Relaxed structures from a DFT study of Se on N's site at the prismatic stacking fault on (11-20) in AlN (P63mc)

They can include metastable forms and reference structures, such as a clean host or a free molecule. Learned potentials proposed many of the starting structures, and made any amorphous part.

A guest at one site (Al120N119Se, charge +1), relaxed in r2SCAN:
240
Lattice="9.9579 0 0 0 10.7633 0 -2.4895 0 23.4933" pbc="T T T"
Al 0.002 0.896 0.718
Se 3.153 0.902 0.718
Al 5.49 0.896 0.718
N 8.014 0.898 0.718
N 0.596 4.48 0.718
Al 2.493 4.478 0.718
N 5.557 4.471 0.718
Al 7.459 4.493 0.718
Al 0.002 6.278 0.718
N 3.077 6.27 0.718
Al 4.98 6.271 0.718
N 8.058 6.283 0.718
Al 2.362 9.53 0.718
N 0.519 9.821 0.718
N 5.659 9.809 0.718
Al 7.546 9.798 0.718
N 0.519 1.812 2.312
N 5.66 1.818 2.322
Al 7.545 1.826 2.335
Al -0.019 3.631 2.285
N 3.079 3.644 2.324
Al 4.995 3.59 2.292
N 8.063 3.623 2.28
Al 2.497 7.118 2.309
N 0.597 7.159 2.281
N 5.569 7.16 2.277
Al 7.466 7.16 2.285
Al -0.018 8.942 2.314
N 3.08 8.907 2.302
Al 4.994 8.956 2.274
N 8.063 8.951 2.303
Al 2.36 1.96 2.574
Al 4.996 0.905 3.847
N 0.598 4.488 3.844
N 5.572 4.486 3.842
Al -0.001 6.28 3.85
Al 4.991 6.28 3.848
N 8.061 6.282 3.84
N 0.598 9.863 3.834
Al 2.496 9.863 3.847
N 5.558 9.867 3.825
Al 7.46 9.861 3.847
Al -0.018 0.879 3.88
N 3.082 0.909 3.907
N 8.064 0.886 3.863
Al 2.497 4.528 3.889
Al 7.467 4.495 3.851
N 3.094 6.289 3.867
N 0.6 1.794 5.403
N 5.573 1.794 5.401
Al 7.469 1.799 5.412
Al 0.004 3.588 5.403
N 3.084 3.592 5.409
Al 4.988 3.589 5.403
N 8.064 3.59 5.39
N 0.596 7.177 5.392
Al 2.496 7.192 5.411
N 5.577 7.18 5.391
Al 7.474 7.183 5.399
Al 0.005 8.968 5.402
N 3.085 8.981 5.397
Al 4.983 8.971 5.396
N 8.063 8.975 5.392
Al 2.499 1.8 5.467
N 8.066 0.907 6.95
N 0.598 4.482 6.944
N 5.577 4.483 6.944
Al 7.475 4.499 6.947
Al 0.005 6.272 6.947
N 3.088 6.292 6.948
Al 4.987 6.274 6.947
N 8.067 6.289 6.941
N 0.598 9.863 6.943
N 5.577 9.862 6.94
Al 7.474 9.879 6.948
Al 0.003 0.888 6.959
N 3.093 0.902 6.98
Al 4.989 0.888 6.957
Al 2.495 4.504 6.96
Al 2.496 9.879 6.956
N 0.608 1.791 8.496
Al 2.498 1.823 8.523
N 5.589 1.791 8.496
Al 7.478 1.821 8.507
Al 0.008 3.57 8.504
N 3.098 3.601 8.497
Al 4.989 3.57 8.504
N 8.076 3.6 8.49
N 0.608 7.171 8.489
Al 2.499 7.203 8.507
N 5.587 7.172 8.49
Al 7.478 7.201 8.5
Al 0.009 8.95 8.502
Al 4.989 8.95 8.501
N 3.098 8.98 8.495
N 8.076 8.98 8.49
Al 0.017 0.896 10.019
Al 4.998 0.898 10.021
N 3.104 0.963 10.026
N 8.081 0.962 10.016
N 0.613 4.428 10.014
N 5.592 4.428 10.015
Al 2.507 4.495 10.021
Al 7.486 4.493 10.016
Al 0.018 6.28 10.016
N 3.102 6.346 10.017
Al 4.997 6.281 10.017
N 8.081 6.345 10.013
N 0.613 9.807 10.013
N 5.591 9.808 10.014
Al 2.508 9.873 10.02
Al 7.486 9.872 10.016
Al 2.508 0.895 11.822
Al 7.487 0.895 11.817
N 0.613 0.961 11.813
N 5.593 0.961 11.816
N 3.103 4.428 11.817
N 8.081 4.427 11.814
Al 0.018 4.493 11.815
Al 4.998 4.493 11.817
N 0.613 6.346 11.814
Al 2.508 6.281 11.819
N 5.592 6.346 11.815
Al 7.487 6.28 11.816
N 3.103 9.805 11.818
N 8.082 9.806 11.814
Al 0.019 9.871 11.816
Al 4.998 9.871 11.817
Al 0.011 1.821 13.324
N 3.101 1.791 13.339
Al 4.991 1.82 13.33
N 8.078 1.79 13.336
N 0.61 3.599 13.335
Al 2.501 3.569 13.331
N 5.589 3.599 13.338
Al 7.479 3.569 13.329
Al 0.011 7.201 13.329
N 3.1 7.171 13.341
Al 4.99 7.201 13.332
N 8.078 7.171 13.338
Al 2.501 8.949 13.333
Al 7.48 8.95 13.33
N 0.61 8.979 13.337
N 5.589 8.98 13.339
N 0.602 0.906 14.873
Al 2.499 0.89 14.882
N 5.58 0.906 14.882
Al 7.477 0.889 14.88
Al 0.009 4.5 14.879
N 3.091 4.482 14.884
Al 4.988 4.499 14.884
N 8.07 4.482 14.883
N 0.601 6.288 14.882
Al 2.499 6.271 14.885
N 5.58 6.289 14.886
Al 7.477 6.272 14.884
Al 0.009 9.88 14.881
N 3.091 9.863 14.886
Al 4.988 9.88 14.885
N 8.07 9.863 14.884
Al 0.009 1.802 16.408
N 3.091 1.797 16.43
Al 4.989 1.801 16.425
N 8.068 1.797 16.428
N 0.6 3.593 16.427
Al 2.5 3.589 16.428
N 5.579 3.593 16.434
Al 7.477 3.589 16.427
Al 0.009 7.182 16.425
N 3.09 7.177 16.435
Al 4.989 7.181 16.431
N 8.068 7.177 16.434
N 0.6 8.972 16.43
Al 2.5 8.969 16.431
N 5.579 8.973 16.435
Al 7.477 8.969 16.429
N 0.603 0.894 17.95
Al 2.501 0.896 17.97
N 5.576 0.899 17.979
Al 7.473 0.897 17.967
N -1.892 4.488 17.984
Al 0.007 4.495 17.966
N 3.088 4.489 17.985
Al 4.987 4.49 17.979
N 0.598 6.285 17.981
Al 2.499 6.282 17.98
N 5.577 6.281 17.988
Al 7.475 6.281 17.979
N -1.892 9.87 17.986
Al 0.008 9.869 17.971
N 3.088 9.868 17.989
Al 4.986 9.869 17.979
N -1.889 1.796 19.527
Al 0.009 1.797 19.461
N 3.083 1.796 19.53
Al 4.979 1.797 19.516
N 0.595 3.589 19.521
Al 2.498 3.59 19.526
N 5.574 3.587 19.54
Al 7.472 3.59 19.526
N -1.894 7.179 19.538
Al 0.006 7.19 19.517
N 3.087 7.182 19.539
Al 4.985 7.18 19.53
N 0.595 8.978 19.533
Al 2.493 8.972 19.533
N 5.574 8.972 19.538
Al 7.473 8.97 19.527
N 0.593 0.907 21.022
Al 7.45 0.879 21.048
Al 0.007 4.527 21.04
Al 2.506 0.906 21.082
N 5.574 0.884 21.065
N -1.891 4.489 21.084
N 3.083 4.487 21.086
Al 4.978 4.494 21.078
N 0.604 6.287 21.062
Al 2.502 6.281 21.081
N 5.571 6.281 21.089
Al 7.467 6.28 21.079
N -1.891 9.864 21.095
Al 0.006 9.862 21.082
N 3.069 9.868 21.104
Al 4.971 9.86 21.082
Al -0.129 1.959 22.354
N -1.971 1.812 22.616
N 3.17 1.818 22.607
Al 5.056 1.826 22.593
N 0.59 3.643 22.605
Al 2.505 3.59 22.636
N 5.573 3.623 22.649
Al 7.45 3.631 22.643
Al 0.007 7.117 22.619
N -1.893 7.159 22.648
Al 4.976 7.159 22.644
N 0.591 8.906 22.627
Al 7.451 8.942 22.614
N 5.574 8.95 22.626
N 3.079 7.16 22.653
Al 2.505 8.956 22.655

A guest at one site (Al120N119Se, charge +1), relaxed in r2SCAN:
240
Lattice="9.9579 0 0 0 10.7633 0 -2.4895 0 23.4933" pbc="T T T"
N 3.081 0.834 0.749
Al 4.995 0.884 0.722
Al -0.018 6.322 0.733
Al 4.995 6.281 0.74
N 8.064 6.314 0.727
N 0.598 9.85 0.728
N 5.57 9.851 0.724
Al 7.467 9.851 0.732
Al -0.017 0.87 0.762
N 8.064 0.878 0.75
N 0.52 4.503 0.76
N 5.661 4.509 0.77
Al 7.546 4.517 0.783
N 3.08 6.335 0.772
Al 2.498 9.809 0.757
Al 2.361 4.65 1.022
N 0.599 1.791 2.282
Al 2.497 1.79 2.294
N 5.559 1.795 2.273
Al 7.461 1.788 2.294
Al -0.017 3.57 2.328
Al 4.997 3.597 2.295
N 8.065 3.576 2.311
N 0.599 7.18 2.292
Al 2.498 7.218 2.336
N 5.573 7.178 2.29
Al 7.468 7.186 2.298
Al -0.001 8.971 2.297
N 3.094 8.979 2.315
Al 4.992 8.972 2.295
N 8.062 8.972 2.287
N 3.083 3.599 2.355
Al 0.006 0.897 3.849
N 3.086 0.907 3.843
Al 4.983 0.9 3.844
N 8.064 0.901 3.838
N 0.601 4.486 3.849
N 5.574 4.487 3.847
N 8.065 6.279 3.836
N 0.597 9.87 3.838
N 5.578 9.873 3.838
Al 7.475 9.872 3.846
Al 2.499 4.489 3.915
Al 7.469 4.489 3.86
Al 0.004 6.28 3.851
N 3.085 6.281 3.855
Al 4.988 6.281 3.851
Al 2.496 9.882 3.859
N 0.599 1.796 5.392
Al 2.498 1.799 5.406
N 5.578 1.794 5.389
Al 7.477 1.799 5.398
Al 0.005 3.587 5.408
N 3.094 3.587 5.428
Al 4.992 3.586 5.407
N 8.067 3.592 5.398
N 0.599 7.178 5.393
Al 2.497 7.187 5.41
N 5.578 7.179 5.393
Al 7.477 7.183 5.397
Al 0.008 8.971 5.397
N 3.089 8.978 5.397
Al 4.989 8.972 5.396
N 8.067 8.975 5.39
Al 0.008 0.889 6.945
N 3.091 0.906 6.946
Al 4.988 0.889 6.944
N 8.069 0.907 6.941
N 0.601 4.483 6.947
N 5.581 4.483 6.947
Al 7.477 4.5 6.949
Al 0.008 6.273 6.946
N 3.091 6.29 6.949
Al 4.989 6.273 6.946
N 8.069 6.29 6.941
N 0.601 9.863 6.941
Al 2.498 9.881 6.949
N 5.58 9.863 6.941
Al 7.477 9.88 6.943
Al 2.498 4.501 6.966
N 0.61 1.79 8.488
Al 2.501 1.819 8.502
N 5.589 1.79 8.488
Al 7.48 1.819 8.498
Al 0.01 3.568 8.501
N 3.101 3.598 8.5
Al 4.991 3.569 8.502
N 8.079 3.598 8.49
N 0.61 7.173 8.488
Al 2.501 7.204 8.503
N 5.589 7.173 8.489
Al 7.48 7.203 8.497
Al 0.011 8.951 8.497
N 3.1 8.981 8.491
Al 4.991 8.951 8.498
N 8.078 8.981 8.487
Al 0.019 0.897 10.012
Al 4.998 0.897 10.013
N 3.104 0.962 10.014
N 8.082 0.962 10.011
N 0.614 4.428 10.01
N 5.594 4.428 10.013
Al 2.509 4.493 10.018
Al 7.487 4.493 10.012
Al 0.019 6.281 10.011
N 3.104 6.346 10.015
Al 4.999 6.281 10.013
N 8.082 6.346 10.011
N 0.614 9.808 10.011
N 5.593 9.808 10.012
Al 2.509 9.873 10.014
Al 7.488 9.873 10.012
Al 2.509 0.897 11.813
Al 7.488 0.897 11.811
N 0.614 0.962 11.81
N 5.593 0.963 11.812
N 3.105 4.429 11.814
N 8.082 4.427 11.811
Al 0.018 4.492 11.806
Al 4.999 4.493 11.812
N 0.614 6.346 11.81
Al 2.509 6.281 11.813
N 5.593 6.346 11.813
Al 7.488 6.281 11.811
N 3.104 9.808 11.814
N 8.082 9.808 11.812
Al 0.019 9.873 11.81
Al 4.999 9.873 11.812
Al 0.012 1.819 13.323
N 3.1 1.79 13.337
Al 4.99 1.82 13.326
N 8.079 1.79 13.335
N 0.611 3.598 13.324
Al 2.502 3.569 13.324
N 5.589 3.598 13.334
Al 7.479 3.568 13.322
Al 0.011 7.204 13.321
N 3.1 7.173 13.336
Al 4.991 7.203 13.327
N 8.079 7.173 13.335
N 0.61 8.981 13.333
Al 2.501 8.951 13.327
N 5.589 8.981 13.337
Al 7.479 8.951 13.326
N 0.601 0.906 14.878
Al 2.499 0.889 14.881
N 5.58 0.907 14.883
Al 7.476 0.889 14.879
Al 0.008 4.501 14.858
N 3.092 4.483 14.878
Al 4.988 4.5 14.875
N 8.069 4.483 14.876
N 0.601 6.29 14.876
Al 2.499 6.273 14.879
N 5.58 6.29 14.883
Al 7.476 6.273 14.877
Al 0.009 9.881 14.875
N 3.091 9.863 14.884
Al 4.988 9.88 14.881
N 8.069 9.863 14.883
Al 0.009 1.799 16.418
N 3.089 1.794 16.435
Al 4.987 1.799 16.426
N 8.067 1.796 16.432
N 0.604 3.587 16.396
Al 2.502 3.586 16.418
N 5.577 3.592 16.426
Al 7.474 3.587 16.415
Al 0.008 7.187 16.414
N 3.089 7.179 16.432
Al 4.988 7.183 16.427
N 8.067 7.178 16.431
N 0.599 8.978 16.427
Al 2.5 8.972 16.428
N 5.578 8.975 16.434
Al 7.476 8.97 16.426
Al 0.01 4.489 17.909
N 0.596 0.907 17.981
Al 2.494 0.9 17.98
N 5.575 0.901 17.986
Al 7.474 0.897 17.974
N -1.889 4.486 17.975
N 3.084 4.487 17.978
Al 4.98 4.489 17.964
N 0.595 6.281 17.969
Al 2.499 6.281 17.973
N 5.575 6.279 17.988
Al 7.473 6.28 17.973
N -1.893 9.87 17.986
Al 0.007 9.882 17.965
N 3.088 9.873 17.987
Al 4.985 9.872 17.978
N -1.89 1.791 19.542
Al 0.007 1.79 19.53
Al 4.971 1.788 19.53
N 0.593 3.599 19.469
Al 2.507 3.597 19.53
N 5.575 3.576 19.513
Al 7.451 3.57 19.496
N -1.89 7.18 19.532
Al 0.008 7.218 19.488
N 3.083 7.178 19.534
Al 4.979 7.186 19.526
N 0.605 8.979 19.509
Al 2.502 8.972 19.529
N 5.572 8.972 19.537
Al 7.468 8.971 19.527
N 3.07 1.795 19.552
Al -0.128 4.65 20.802
Al 5.057 4.517 21.041
N 0.592 0.834 21.075
Al 2.506 0.884 21.102
N 5.575 0.878 21.074
Al 7.451 0.87 21.062
N -1.97 4.503 21.064
N 3.171 4.509 21.054
N 0.591 6.335 21.052
Al 2.506 6.281 21.084
N 5.574 6.314 21.097
Al 7.45 6.322 21.091
Al 0.008 9.809 21.067
N -1.892 9.85 21.096
N 3.08 9.851 21.1
Al 4.977 9.851 21.092
Al -0.127 1.458 22.659
N -1.97 1.749 22.659
N 3.171 1.737 22.659
Al 5.057 1.726 22.659
Se 0.664 3.594 22.659
Al 3.001 3.587 22.659
N 5.526 3.589 22.659
Al 7.471 3.588 22.659
N -1.893 7.172 22.659
Al 0.004 7.169 22.659
N 3.068 7.162 22.659
Al 4.97 7.184 22.659
N 0.589 8.961 22.659
Al 2.491 8.962 22.659
N 5.57 8.974 22.659
Al 7.471 8.97 22.659
